Relaxed structures: CdSe/ZnTe on ZnTe(110)

Each layer is strained to the substrate's lattice, and an alloy is one quasirandom cell.

A superlattice of the two layers (Cd8Se8Te8Zn8), relaxed in r2SCAN:
32
Lattice="4.3042 0 0 0 6.087 0 0 0 34.6027" pbc="T T T"
Se 2.152 4.443 1.038
Cd 0 5.987 1.095
Cd 2.152 2.926 3.221
Se 0 1.39 3.279
Se 2.152 4.426 5.409
Cd 0 5.964 5.452
Se 0 1.387 7.621
Cd 2.152 2.925 7.59
Se 2.152 4.431 9.768
Cd 0 5.969 9.8
Cd 2.152 2.921 11.937
Se 0 1.384 11.979
Se 2.152 4.436 14.107
Cd 0 5.97 14.165
Se 0 1.404 16.342
Cd 2.152 2.945 16.289
Zn 0 0.118 18.422
Te 2.152 4.69 18.491
Te 0 1.642 20.588
Zn 2.152 3.166 20.631
Zn 0 0.123 22.749
Te 2.152 4.687 22.781
Te 0 1.643 24.91
Zn 2.152 3.165 24.937
Zn 0 0.124 27.065
Te 2.152 4.689 27.086
Te 0 1.649 29.212
Zn 2.152 3.169 29.242
Zn 0 0.123 31.349
Te 2.152 4.69 31.397
Te 0 1.646 33.493
Zn 2.152 3.161 33.554
